Relaxed structures from a DFT study of interstitial O near the interface of amorphous HfO2 on amorphous InGaZnO4

They can include metastable forms and reference structures, such as a clean host or a free molecule. Learned potentials proposed many of the starting structures, and made any amorphous part.

A periodic cell (Ga20Hf40In20O161Zn20, charge -2), relaxed in r2SCAN:
261
Lattice="11 0 0 0 11 0 0 0 26.3517" pbc="T T T"
O 7.867 1.079 0.037
O 6.06 8.442 0.099
In 1.738 9.361 0.258
O 5.206 0.125 0.433
O 4.393 5.758 0.447
Ga 0.875 4.44 0.714
O 3.442 8.298 0.699
In 9.471 2.242 0.875
O 10.36 5.65 0.86
Zn 5.252 2.066 0.987
O 0.218 8.019 1.146
O 7.628 9.829 1.537
Zn 6.999 7.543 1.579
O 7.2 5.472 1.694
In 4.871 9.615 1.801
O 0.732 10.375 1.845
In 1.866 1.136 1.853
O 1.858 5.515 1.948
In 9.699 9.625 1.885
O 0.854 2.991 2.026
Zn 7.283 0.64 2.079
O 3.667 2.221 2.145
Ga 9.016 5.571 2.226
O 6.701 2.472 2.269
In 3.686 6.64 2.267
O 8.799 7.512 2.298
Ga 0.689 6.88 2.53
O 9.255 3.722 2.628
O 9.268 0.922 2.657
O 3.213 10.569 2.69
Zn 2.875 3.823 2.831
O 5.41 7.811 2.771
Zn 6.245 4.211 2.903
O 1.98 7.961 3.207
O 4.521 4.819 3.384
O 5.833 10.93 3.377
O 10.473 5.998 3.638
Ga 1.687 9.785 3.551
Zn 4.204 1.014 3.684
In 0.079 3.897 3.839
Zn 8.229 2.461 3.87
O 10.311 9.341 3.958
O 1.225 0.732 4.084
O 7.688 5.993 4.525
In 9.128 7.63 4.524
O 1.972 4.148 4.553
In 10.223 0.393 4.658
O 3.751 6.816 4.747
In 5.842 7.231 4.758
Ga 6.827 10.414 4.813
O 7.312 8.697 4.932
O 6.774 3.27 4.961
O 10.097 2.636 5.16
O 8.182 0.656 5.256
O 3.754 1.902 5.337
O 2.422 9.719 5.28
In 3.757 4.764 5.44
Ga 3.002 8.086 5.816
Ga 7.254 4.79 5.86
Zn 5.472 2.105 6.049
In 2.068 0.738 6.139
O 5.915 0.057 6.273
O 5.641 5.607 6.264
O 9.722 7.539 6.533
O 4.734 8.409 6.631
O 0.053 10.764 6.556
O 1.659 7.438 6.842
Zn 0.224 8.802 6.794
Ga 10.569 3.005 6.936
Ga 7.799 0.895 7.132
O 10.869 4.81 7.121
Zn 1.569 5.608 7.328
O 3.228 4.753 7.439
O 8.204 4.818 7.425
Ga 4.872 10.068 7.439
O 1.067 2.103 7.519
Ga 9.556 6.083 7.602
O 6.491 2.145 7.67
Zn 5.478 6.927 7.721
O 3.177 10.734 7.728
O 9.2 2.11 7.841
O 8.563 10.491 8.026
In 10.458 0.355 8.634
O 7.158 7.251 8.646
O 0.576 9.212 8.732
In 7.633 3.388 8.953
O 5.808 10.36 8.967
O 3.834 2.759 9.215
Ga 4.046 4.58 9.218
O 4.423 6.473 9.247
Ga 2.286 9.975 9.191
Zn 5.2 1.374 9.343
Zn 2.004 2.24 9.324
O 10.221 6.476 9.31
In 7.589 9.164 9.262
O 1.357 0.421 9.761
O 6.033 4.518 9.973
Ga 10.891 8.126 10.031
O 3.481 8.827 9.96
O 6.778 1.967 10.376
O 2.543 5.224 10.364
In 6.291 6.575 10.518
O 9.746 0.853 10.561
O 8.851 3.907 10.596
Ga 3.087 7.044 10.594
O 9.29 8.835 10.566
O 4.127 0.442 10.739
Ga 9.592 5.582 10.812
O 0.965 2.712 10.963
Ga 4.768 9.746 11.035
O 1.338 7.733 11.099
O 6.408 8.775 11.064
Zn 0.525 0.612 11.529
In 7.902 0.639 11.489
O 8.14 6.367 11.616
Zn 6.953 3.461 11.731
Ga 1.78 4.159 11.714
O 10.983 5.11 11.915
O 4.546 6.665 11.903
O 3.644 3.619 12.242
In 10.002 3.087 12.294
In 4.351 1.644 12.393
In 8.607 8.361 12.534
O 0.455 9.96 12.597
O 4.15 9.32 12.748
O 6.074 0.686 12.912
O 8.14 2.249 12.882
Ga 4.475 5.116 12.864
Ga 1.072 8.29 12.963
O 8.352 10.382 13.05
O 6.216 4.494 13.198
O 10.882 1.494 13.28
O 10.409 7.44 13.351
Zn 5.5 8.19 13.418
O 2.811 0.948 13.546
O 2.024 6.684 13.487
O 1.301 3.887 13.598
Zn 7.802 5.752 13.712
O 7.2 7.579 13.817
Zn 10.198 10.683 13.857
O 9.427 4.553 13.982
Hf 0.222 5.662 14.095
Zn 3.288 10.164 14.242
Hf 1.455 2.054 14.494
Hf 7.324 0.952 14.554
O 4.246 5.469 14.699
O 1.827 8.809 14.816
O 5.584 2.288 15.131
Hf 2.979 7.085 15.295
O 4.698 8.193 15.295
Hf 5.682 4.254 15.426
O 8.941 10.905 15.389
O 0.694 0.315 15.605
O 8.384 2.393 15.717
O 7.351 5.239 15.692
O 6.092 10.863 15.829
O 2.872 2.58 15.923
O 0.102 2.798 15.935
O 1.662 5.597 15.865
O 10.218 6.018 15.888
Hf 9.177 4.256 16.161
O 3.407 10.629 16.16
Hf 9.959 1.16 16.535
Hf 4.501 1.245 16.572
Hf 1.282 9.723 16.743
Hf 5.772 9.063 16.767
O 7.469 8.098 16.945
O 2.376 7.827 17.18
O 10.769 8.266 17.158
O 5.383 4.34 17.368
Hf 0.572 6.408 17.427
Hf 1.736 3.358 17.49
O 10.863 4.351 17.652
O 5.048 7.427 17.927
O 10.419 10.62 17.851
O 8.299 4.653 17.964
O 5.83 1.508 18.08
Hf 6.73 6.134 18.142
Hf 9.01 8.796 18.144
O 9.315 2.02 18.291
O 3.449 2.297 18.318
O 2.196 10.274 18.402
O 2.094 5.147 18.578
O 5.081 9.947 18.565
O 7.936 10.44 18.614
O 1.003 2.011 18.716
Hf 3.518 8.524 19.026
Hf 5.198 3.256 19.165
O 8.101 7.213 19.195
Hf 9.791 3.83 19.292
O 10.584 6.144 19.323
Hf 9.634 0.489 19.632
Hf 2.531 0.873 19.705
O 5.826 5.339 19.717
O 1.659 7.8 19.738
Hf 6.285 0.278 19.767
O 9.958 8.897 20.003
O 6.828 2.559 20.178
O 4.544 1.306 20.413
Hf 1.373 5.787 20.377
O 8.618 4.84 20.55
O 0.462 0.204 20.638
O 2.974 9.96 20.648
O 0.4 4.068 20.747
O 4.257 7.637 20.68
O 9.642 2.268 20.773
O 4.139 3.871 20.8
Hf 9.257 6.755 20.9
O 8.093 0.22 20.951
Hf 0.772 9.155 21.055
O 2.245 2.027 21.409
O 5.972 9.953 21.471
Hf 4.672 5.757 21.59
Hf 7.54 3.585 21.738
O 0.151 7.048 21.774
Hf 0.347 2.282 21.869
O 7.889 7.863 21.865
O 2.544 5.962 21.994
Hf 4.11 2.372 22.323
O 6.508 5.242 22.295
Hf 4.168 9.255 22.265
Hf 7.895 9.816 22.402
O 2.063 8.721 22.626
O 10.069 9.574 22.595
O 4.006 0.258 22.851
O 6.148 2.463 22.873
O 8.951 5.679 22.884
O 5.082 7.423 23.11
O 4.148 4.329 23.219
O 8.695 2.944 23.284
O 0.59 0.861 23.462
O 0.382 3.441 23.528
Hf 1.525 6.989 23.451
Hf 7.246 6.763 23.567
O 8.515 0.153 24.014
O 7.261 8.8 24.123
O 3.254 2.166 24.306
Hf 9.682 4.473 24.367
Hf 10.395 10.46 24.388
O 6.117 0.338 24.533
O 3.947 9.301 24.533
Hf 7.287 2.035 24.574
O 0.091 6.067 24.619
O 2.949 6.369 24.71
Hf 4.116 0.28 24.867
O 5.892 5.869 24.892
O 0.61 8.677 24.913
Hf 1.185 2.118 25.002
Hf 4.002 4.39 25.181
O 8.481 6.402 25.276
Hf 4.573 7.447 25.335
O 8.242 3.635 25.649
O 5.576 3.098 25.708
Hf 7.264 10.071 25.783
O 10.776 0.874 25.933
Hf 10.153 7.327 25.889
O 9.297 9.303 25.923
O 10.75 3.395 25.951
O 2.252 3.751 26.007
O 2.361 0.429 26.094
Zn 6.848 4.871 26.256

A periodic cell (Ga20Hf40In20O161Zn20, charge -2), relaxed in r2SCAN:
261
Lattice="11 0 0 0 11 0 0 0 26.3517" pbc="T T T"
O 7.92 1.095 0.056
O 6.073 8.422 0.114
In 1.743 9.336 0.248
O 5.224 0.095 0.466
O 4.372 5.74 0.456
Ga 0.852 4.358 0.72
O 3.452 8.287 0.692
In 9.595 2.134 0.946
O 10.375 5.614 0.874
Zn 5.273 2.037 1.01
O 0.22 7.983 1.131
O 7.663 9.811 1.532
Zn 7.001 7.498 1.585
O 7.201 5.429 1.695
In 4.874 9.577 1.826
In 1.903 1.052 1.928
In 9.719 9.574 1.892
O 0.764 10.311 1.865
O 0.751 2.846 1.979
O 1.851 5.386 1.974
Zn 7.307 0.62 2.085
O 3.679 2.15 2.183
Ga 9.012 5.521 2.239
O 6.673 2.425 2.346
In 3.668 6.605 2.27
O 8.804 7.471 2.305
Ga 0.675 6.789 2.477
O 9.251 3.672 2.649
O 9.299 0.852 2.69
Zn 2.965 3.782 2.847
O 5.403 7.76 2.786
O 3.233 10.457 2.831
Zn 6.266 4.192 2.954
O 1.998 7.852 3.134
O 4.543 4.826 3.427
O 5.876 10.87 3.385
O 10.482 5.939 3.633
Ga 1.651 9.643 3.603
Zn 4.256 0.947 3.725
In 0.115 3.848 3.821
Zn 8.237 2.433 3.91
O 10.364 9.294 3.949
O 1.269 0.635 4.118
O 2.018 4 4.534
O 7.7 5.966 4.519
In 9.157 7.593 4.53
In 10.25 0.36 4.673
O 3.714 6.771 4.831
In 5.832 7.19 4.766
Ga 6.879 10.379 4.824
O 6.804 3.258 5.009
O 7.338 8.652 4.954
O 10.165 2.625 5.192
O 8.215 0.648 5.26
O 3.783 1.79 5.38
O 2.123 9.439 5.434
In 3.698 4.75 5.511
Ga 7.297 4.791 5.893
Ga 3.009 7.945 6.024
Zn 5.506 2.095 6.06
In 2.074 0.676 6.151
O 5.969 0.048 6.27
O 5.662 5.583 6.277
O 9.907 7.501 6.479
O 4.783 8.391 6.625
O 0.058 10.772 6.557
Zn 0.42 8.761 6.788
Ga 10.63 3.007 6.97
Ga 7.847 0.899 7.15
O 1.833 7.273 7.221
O 0.082 4.752 7.293
O 8.353 4.813 7.385
Ga 4.935 10.049 7.423
O 3.338 4.439 7.517
O 1.095 2.033 7.58
Ga 9.76 6.042 7.555
O 6.507 2.134 7.712
Zn 5.545 6.908 7.723
O 3.236 10.711 7.698
O 9.232 2.106 7.828
Zn 1.758 5.498 8.004
O 8.618 10.505 8.055
In 10.562 0.353 8.603
O 7.21 7.197 8.638
O 0.66 9.3 8.727
O 5.902 10.305 8.93
In 7.732 3.396 8.993
Ga 4.223 4.486 9.214
O 4.458 6.407 9.209
In 7.657 9.103 9.213
Ga 2.412 10.03 9.243
Zn 5.334 1.303 9.318
Zn 2.018 2.28 9.325
O 10.305 6.565 9.28
O 3.892 2.699 9.641
O 1.478 0.446 9.84
O 6.079 4.487 9.864
O 3.561 8.779 9.921
Ga 10.953 8.207 10.012
O 2.383 5.282 10.084
O 6.898 1.929 10.36
O 9.13 3.906 10.435
O 9.906 0.89 10.511
In 6.321 6.517 10.509
Ga 3.095 7.031 10.496
O 4.172 0.288 10.604
O 9.329 8.875 10.557
Ga 9.658 5.619 10.738
O 1.024 2.759 10.983
O 6.47 8.691 11.024
Ga 4.854 9.646 11.023
O 1.387 7.804 11.1
In 8.102 0.611 11.37
Zn 0.616 0.611 11.577
Ga 1.724 4.304 11.636
O 8.183 6.334 11.568
O 4.508 6.673 11.823
O 0.032 5.216 11.901
In 3.997 1.768 12.005
Zn 6.662 3.027 12.033
In 10.037 3.125 12.242
O 3.505 3.834 12.198
In 8.596 8.341 12.49
O 0.308 9.936 12.577
O 4.311 9.419 12.79
O 5.842 1.31 12.877
O 8.243 2.165 12.858
Ga 4.449 5.209 12.896
Ga 1.032 8.303 12.964
O 8.104 10.363 12.963
O 10.839 1.489 13.248
O 6.163 4.489 13.193
O 2.665 0.977 13.36
O 10.383 7.448 13.363
O 2.015 6.698 13.479
Zn 5.581 8.27 13.526
O 1.212 3.884 13.605
Zn 7.809 5.688 13.626
O 7.227 7.518 13.788
Zn 10.052 10.712 13.792
O 9.428 4.55 13.945
Hf 0.219 5.675 14.1
Zn 3.29 10.274 14.174
Hf 7.186 1.08 14.507
Hf 1.388 2.065 14.476
O 4.246 5.551 14.719
O 1.842 8.861 14.758
O 5.566 2.363 15.282
Hf 2.968 7.148 15.286
O 4.71 8.234 15.343
O 8.825 10.956 15.285
Hf 5.664 4.323 15.467
O 0.614 0.329 15.57
O 8.297 2.424 15.685
O 7.356 5.251 15.66
O 6.007 10.883 15.761
O 2.812 2.57 15.914
O 0.013 2.798 15.92
O 1.658 5.648 15.853
O 10.202 6.017 15.887
Hf 9.162 4.263 16.145
O 3.3 10.708 16.091
Hf 9.871 1.153 16.476
Hf 4.458 1.262 16.603
Hf 1.281 9.774 16.707
Hf 5.808 9.096 16.794
O 7.483 8.09 16.94
O 10.773 8.282 17.132
O 2.378 7.872 17.165
O 5.379 4.426 17.409
Hf 0.564 6.426 17.415
Hf 1.712 3.361 17.493
O 10.861 4.363 17.647
O 10.383 10.632 17.799
O 8.291 4.665 17.951
O 5.069 7.477 17.959
O 5.828 1.539 18.093
Hf 9.019 8.799 18.135
Hf 6.725 6.158 18.171
O 9.291 2.019 18.256
O 3.444 2.325 18.319
O 2.184 10.312 18.383
O 5.041 10.009 18.53
O 2.087 5.156 18.569
O 7.901 10.432 18.575
O 0.993 2.033 18.738
Hf 3.505 8.552 19.022
Hf 5.198 3.281 19.177
O 8.108 7.233 19.212
Hf 9.78 3.816 19.27
O 10.578 6.169 19.313
Hf 9.646 0.482 19.606
Hf 2.525 0.887 19.717
O 1.654 7.814 19.729
Hf 6.288 0.307 19.762
O 5.826 5.37 19.751
O 9.964 8.961 19.979
O 6.822 2.575 20.197
O 4.54 1.317 20.42
Hf 1.365 5.794 20.366
O 8.608 4.832 20.528
O 0.472 0.213 20.629
O 2.97 9.976 20.641
O 9.659 2.255 20.731
O 4.247 7.658 20.679
O 4.143 3.876 20.811
O 0.379 4.085 20.751
O 8.102 0.212 20.926
Hf 9.253 6.73 20.9
Hf 0.767 9.165 21.053
O 2.244 2.037 21.426
O 5.977 9.956 21.459
Hf 4.666 5.772 21.599
Hf 7.547 3.6 21.757
O 0.142 7.055 21.767
Hf 0.339 2.286 21.869
O 7.905 7.854 21.876
O 2.539 5.964 21.984
Hf 4.117 2.372 22.334
O 6.497 5.241 22.311
Hf 4.17 9.256 22.264
Hf 7.895 9.81 22.388
O 2.068 8.72 22.619
O 10.074 9.568 22.58
O 4.026 0.257 22.86
O 6.167 2.471 22.899
O 8.932 5.637 22.866
O 5.079 7.419 23.104
O 8.761 2.886 23.231
O 4.139 4.322 23.23
Hf 1.525 6.987 23.447
O 0.589 0.846 23.456
O 0.416 3.427 23.534
Hf 7.24 6.757 23.579
O 8.522 0.145 24.01
O 7.243 8.808 24.116
O 3.259 2.148 24.317
Hf 9.69 4.444 24.339
Hf 10.402 10.433 24.38
O 3.962 9.296 24.53
O 6.131 0.347 24.572
Hf 7.346 2.014 24.561
O 0.088 6.046 24.599
O 2.943 6.37 24.712
Hf 4.135 0.271 24.883
O 5.883 5.874 24.905
O 0.618 8.653 24.898
Hf 1.198 2.08 25.002
Hf 3.986 4.374 25.193
O 8.482 6.425 25.262
Hf 4.571 7.442 25.341
O 8.189 3.679 25.532
O 5.549 3.101 25.757
Hf 7.276 10.056 25.795
O 10.82 0.804 25.937
O 10.711 3.342 25.932
Hf 10.157 7.302 25.873
O 9.306 9.279 25.903
O 2.235 3.719 26.008
O 2.397 0.402 26.126
Zn 6.801 4.825 26.267

A periodic cell (Ga20Hf40In20O161Zn20), relaxed in r2SCAN:
261
Lattice="11 0 0 0 11 0 0 0 26.3517" pbc="T T T"
O 7.872 1.05 0.058
O 6.053 8.4 0.108
In 1.725 9.32 0.232
O 4.38 5.711 0.437
O 5.188 0.086 0.468
Ga 0.875 4.343 0.72
O 3.437 8.269 0.673
In 9.531 2.165 0.886
O 10.386 5.607 0.893
Zn 5.24 2.026 0.991
O 0.21 7.972 1.123
O 7.63 9.783 1.537
Zn 6.983 7.5 1.59
O 7.187 5.428 1.69
In 4.848 9.566 1.821
In 1.888 1.049 1.902
In 9.699 9.565 1.859
O 0.747 10.303 1.851
O 0.763 2.851 1.99
O 1.848 5.37 1.993
Zn 7.265 0.598 2.073
O 3.665 2.159 2.196
Ga 9.001 5.519 2.238
In 3.644 6.603 2.206
O 8.786 7.461 2.314
O 6.624 2.424 2.355
Ga 0.656 6.777 2.474
O 9.233 3.671 2.643
O 9.255 0.873 2.652
O 5.366 7.748 2.787
O 3.208 10.45 2.827
Zn 2.957 3.78 2.9
Zn 6.195 4.212 2.9
O 1.99 7.831 3.14
O 5.851 10.859 3.416
O 4.515 4.886 3.471
O 10.467 5.938 3.647
Ga 1.624 9.623 3.578
Zn 4.235 0.941 3.708
Zn 8.154 2.452 3.835
In 0.11 3.853 3.797
O 10.332 9.303 3.926
O 1.234 0.624 4.098
O 7.677 5.986 4.542
In 9.128 7.612 4.522
In 10.198 0.387 4.592
O 2.004 4 4.592
In 5.803 7.172 4.753
Ga 6.835 10.381 4.866
O 6.79 3.273 5.024
O 3.69 6.821 4.965
O 7.292 8.652 5.003
O 8.172 0.679 5.235
O 10.211 2.637 5.202
O 3.754 1.732 5.393
O 2.083 9.446 5.441
In 3.657 4.803 5.564
Ga 7.281 4.806 5.904
Zn 5.449 2.168 6.044
In 2.03 0.633 6.091
Ga 3.011 8.018 6.132
O 5.648 5.59 6.325
O 5.984 0.091 6.365
O 9.926 7.532 6.474
O 10.966 10.742 6.493
O 4.761 8.476 6.743
Zn 0.407 8.802 6.771
Ga 10.643 3.064 6.95
Ga 7.76 1.004 7.084
O 0.092 4.782 7.401
O 8.356 4.889 7.401
O 1.83 7.431 7.394
Ga 4.874 10.145 7.499
O 1.017 1.931 7.613
O 3.292 4.457 7.59
Ga 9.775 6.106 7.58
O 6.482 2.285 7.689
Zn 5.563 6.954 7.729
O 3.145 10.749 7.723
O 9.203 2.17 7.765
Zn 1.755 5.607 8.089
O 8.443 10.611 8.086
In 10.408 0.394 8.426
O 7.211 7.251 8.673
O 0.623 9.557 8.842
In 7.823 3.484 8.979
O 5.707 10.425 9.105
Zn 2.032 2.266 9.183
In 7.574 9.171 9.248
Zn 5.544 1.446 9.334
Ga 4.222 4.517 9.26
O 4.519 6.424 9.257
O 10.289 6.705 9.308
Ga 2.391 10.023 9.277
O 3.958 2.654 9.611
O 6.087 4.436 10.012
O 3.641 8.883 9.99
O 2.382 5.403 10.079
Ga 10.914 8.356 10.074
O 2.233 0.479 10.339
O 7.2 1.933 10.271
O 10.179 0.916 10.391
O 9.204 3.956 10.479
Ga 3.147 7.12 10.53
In 6.347 6.532 10.552
O 9.277 9.038 10.586
Ga 9.671 5.701 10.745
O 1.359 2.786 10.947
O 1.401 7.912 11.082
O 6.515 8.694 11.059
Ga 4.957 9.71 11.086
O 5.152 0.61 11.222
In 8.405 0.66 11.341
Zn 0.703 0.593 11.599
In 3.367 1.926 11.639
Ga 1.682 4.455 11.628
O 8.206 6.399 11.595
Zn 6.535 3.086 11.841
O 0.016 5.276 11.92
O 4.539 6.768 11.867
O 3.446 4.001 12.165
In 9.874 3.255 12.427
O 5.36 1.428 12.476
In 8.575 8.429 12.531
O 0.23 9.927 12.547
O 4.291 9.466 12.79
O 8.025 2.179 12.868
Ga 4.456 5.275 12.908
Ga 1.033 8.322 12.972
O 8.007 10.485 12.955
O 10.75 1.542 13.166
O 6.158 4.519 13.153
O 2.531 0.979 13.282
O 10.37 7.488 13.385
O 2.003 6.696 13.456
Zn 5.533 8.278 13.541
O 1.112 3.894 13.6
Zn 7.751 5.752 13.673
O 7.214 7.588 13.815
Zn 10.212 10.716 13.924
O 9.377 4.608 13.98
Hf 0.208 5.725 14.141
Zn 3.27 10.342 14.143
Hf 7.326 0.988 14.544
Hf 1.362 2.1 14.476
O 4.255 5.557 14.736
O 1.844 8.874 14.723
O 5.606 2.289 15.088
Hf 2.971 7.155 15.277
O 4.693 8.248 15.337
O 8.873 10.89 15.323
Hf 5.659 4.262 15.41
O 0.588 0.303 15.499
O 8.34 2.36 15.693
O 7.334 5.216 15.676
O 6.033 10.844 15.71
O 2.817 2.608 15.844
O 1.633 5.668 15.83
O 0.001 2.774 15.92
O 10.177 6.007 15.921
O 3.287 10.764 16.045
Hf 9.164 4.252 16.185
Hf 9.899 1.139 16.535
Hf 4.493 1.272 16.522
Hf 1.281 9.754 16.705
Hf 5.835 9.06 16.791
O 7.502 8.047 16.921
O 2.381 7.871 17.137
O 10.786 8.263 17.123
O 5.363 4.301 17.345
Hf 0.576 6.414 17.443
Hf 1.74 3.351 17.489
O 10.872 4.336 17.647
O 10.436 10.608 17.798
O 5.077 7.421 17.913
O 5.828 1.479 18.035
O 8.292 4.614 17.96
Hf 6.733 6.111 18.142
Hf 9.024 8.754 18.133
O 9.302 1.984 18.283
O 3.45 2.287 18.263
O 2.216 10.279 18.349
O 5.069 9.94 18.521
O 7.923 10.399 18.539
O 2.098 5.144 18.554
O 1.006 1.999 18.692
Hf 3.522 8.507 19.008
Hf 5.2 3.223 19.149
O 8.107 7.184 19.196
Hf 9.81 3.779 19.295
O 10.574 6.13 19.316
Hf 9.658 0.425 19.628
Hf 6.294 0.262 19.742
Hf 2.54 0.848 19.685
O 5.83 5.3 19.701
O 1.649 7.775 19.688
O 9.966 8.95 19.966
O 6.824 2.503 20.162
O 4.54 1.276 20.374
Hf 1.373 5.766 20.373
O 8.623 4.779 20.542
O 0.494 0.173 20.611
O 2.977 9.928 20.612
O 0.405 4.041 20.73
O 4.251 7.602 20.653
O 9.673 2.205 20.751
O 4.148 3.834 20.787
O 8.098 0.166 20.908
Hf 9.248 6.689 20.91
Hf 0.779 9.126 21.038
O 2.254 1.998 21.39
O 5.972 9.927 21.441
Hf 4.668 5.724 21.582
Hf 7.521 3.539 21.731
O 0.15 7.026 21.75
Hf 0.362 2.241 21.866
O 7.893 7.829 21.854
O 2.542 5.934 21.983
Hf 4.17 9.224 22.248
Hf 4.111 2.335 22.317
O 6.507 5.205 22.283
Hf 7.888 9.779 22.385
O 2.069 8.688 22.602
O 10.063 9.55 22.567
O 4.015 0.223 22.838
O 6.149 2.417 22.875
O 8.953 5.651 22.868
O 5.081 7.386 23.088
O 4.144 4.289 23.209
O 8.701 2.9 23.252
O 0.597 0.815 23.449
Hf 1.524 6.961 23.448
O 0.394 3.397 23.519
Hf 7.244 6.725 23.56
O 8.506 0.121 24.006
O 7.251 8.764 24.114
O 3.253 2.12 24.295
Hf 9.684 4.421 24.343
Hf 10.389 10.418 24.368
O 3.953 9.264 24.511
O 6.112 0.304 24.564
Hf 7.303 1.991 24.573
O 0.089 6.02 24.602
O 2.946 6.338 24.702
Hf 4.116 0.24 24.864
O 5.887 5.836 24.883
O 0.604 8.63 24.885
Hf 1.192 2.065 24.997
Hf 3.998 4.346 25.174
O 8.479 6.351 25.271
Hf 4.574 7.416 25.314
O 8.235 3.6 25.613
O 5.566 3.063 25.724
Hf 7.263 10.024 25.789
O 10.785 0.81 25.919
O 10.74 3.349 25.927
Hf 10.15 7.274 25.869
O 9.294 9.254 25.907
O 2.256 3.689 26.009
O 2.376 0.386 26.112
Zn 6.853 4.832 26.24
